Relaxed surfaces of MnSnCo2 (Fm-3m)

Miller indices refer to the conventional cell with roughly a = 6.0 Å. A slab's termination, or an adsorbate's site, needn't be the most stable one. Unless it was free, the lattice is the bulk crystal's, which may come from another functional.

A (110) slab (8 Co, 4 Mn and 4 Sn atoms, net moment 24.6 μB), relaxed in r2SCAN:
16
Lattice="4.2078 0 0 0 5.9507 0 0 0 20.5917" pbc="T T F"
Sn 0 2.975 7.016
Co 2.104 1.467 7.124
Co 2.104 4.483 7.124
Mn 0 0 7.247
Co 0 1.516 9.216
Mn 2.104 2.975 9.232
Co 0 4.434 9.216
Sn 2.104 0 9.265
Sn 0 2.975 11.327
Mn 0 0 11.36
Co 2.104 1.459 11.376
Co 2.104 4.492 11.376
Mn 2.104 2.975 13.345
Co 0 1.508 13.468
Co 0 4.443 13.468
Sn 2.104 0 13.576

A (110) slab with N added as an adsorbate (16 Co, 8 Mn, 1 N and 8 Sn atoms, net moment 47.7 μB), relaxed in r2SCAN with the first 16 atoms held:
33
Lattice="4.2078 5.9507 0 -4.2078 5.9507 0 0 0 20.5917" pbc="T T F"
Sn 0 2.975 5.766
Sn 0 8.926 5.766
Co -2.104 4.483 5.874
Co 2.104 4.483 5.874
Co -2.104 7.418 5.874
Co 2.104 7.418 5.874
Mn 0 0 5.997
Mn 0 5.951 5.997
Co 0 1.516 7.966
Mn -2.104 2.975 7.982
Mn 2.104 2.975 7.982
Co 0 4.434 7.966
Sn -2.104 5.951 8.015
Sn 2.104 5.951 8.015
Co 0 7.467 7.966
Co 0 10.385 7.966
Sn 0.004 2.975 10.031
Co 2.103 4.478 10.127
Mn -0.002 5.956 10.099
Co -2.105 7.424 10.127
Sn 0.01 8.926 10.083
Mn -0.002 11.897 10.099
Co -2.094 4.483 10.169
Co 2.114 7.418 10.169
Mn -2.031 8.926 12.149
Co -0.077 1.581 12.229
Co -0.077 4.37 12.229
Co 0.003 7.423 12.2
Mn 1.997 8.926 12.214
Co 0.003 10.429 12.2
Sn 2.065 5.892 12.343
Sn -2.143 6.009 12.343
N -0.626 2.975 13.17

A (110) slab with O added as an adsorbate (16 Co, 8 Mn, 1 O and 8 Sn atoms, net moment 49 μB), relaxed in r2SCAN with the first 16 atoms held:
33
Lattice="4.2078 5.9507 0 -4.2078 5.9507 0 0 0 20.5917" pbc="T T F"
Sn 0 2.975 5.766
Sn 0 8.926 5.766
Co -2.104 4.483 5.874
Co 2.104 4.483 5.874
Co -2.104 7.418 5.874
Co 2.104 7.418 5.874
Mn 0 0 5.997
Mn 0 5.951 5.997
Co 0 1.516 7.966
Mn -2.104 2.975 7.982
Mn 2.104 2.975 7.982
Co 0 4.434 7.966
Sn -2.104 5.951 8.015
Sn 2.104 5.951 8.015
Co 0 7.467 7.966
Co 0 10.385 7.966
Sn -0.001 2.975 10.044
Mn -0.004 0.015 10.109
Co -2.101 4.483 10.146
Co 2.104 4.478 10.117
Mn -0.004 5.936 10.109
Co -2.103 7.424 10.117
Co 2.107 7.418 10.146
Sn 0.014 8.926 10.086
Mn -2.032 8.926 12.122
Co -0.032 7.405 12.187
Mn 1.996 8.926 12.213
Co -0.032 10.447 12.187
Co -0.051 1.543 12.258
Co -0.051 4.408 12.258
Sn 2.052 5.909 12.317
Sn -2.156 5.992 12.317
O -0.596 2.975 13.304

A (110) slab (16 Co, 8 Mn and 8 Sn atoms, net moment 49.4 μB), relaxed in r2SCAN with the first 16 atoms held:
32
Lattice="4.2078 5.9507 0 -4.2078 5.9507 0 0 0 20.5917" pbc="T T F"
Sn 0 2.975 5.766
Sn 0 8.926 5.766
Co -2.104 4.483 5.874
Co 2.104 4.483 5.874
Co -2.104 7.418 5.874
Co 2.104 7.418 5.874
Mn 0 0 5.997
Mn 0 5.951 5.997
Co 0 1.516 7.966
Mn -2.104 2.975 7.982
Mn 2.104 2.975 7.982
Co 0 4.434 7.966
Sn -2.104 5.951 8.015
Sn 2.104 5.951 8.015
Co 0 7.467 7.966
Co 0 10.385 7.966
Mn -0.001 0 10.107
Sn -0.001 2.975 10.078
Co -2.105 4.49 10.122
Co 2.103 4.49 10.122
Mn -0.001 5.951 10.107
Co -2.105 7.411 10.122
Co 2.103 7.411 10.122
Sn 0 8.926 10.078
Mn 2.103 2.975 12.093
Mn 2.1 8.926 12.097
Co 0.003 1.508 12.219
Co 0.003 4.443 12.219
Co -0.007 7.457 12.216
Co -0.007 10.396 12.216
Sn -2.106 5.948 12.322
Sn 2.102 5.953 12.322
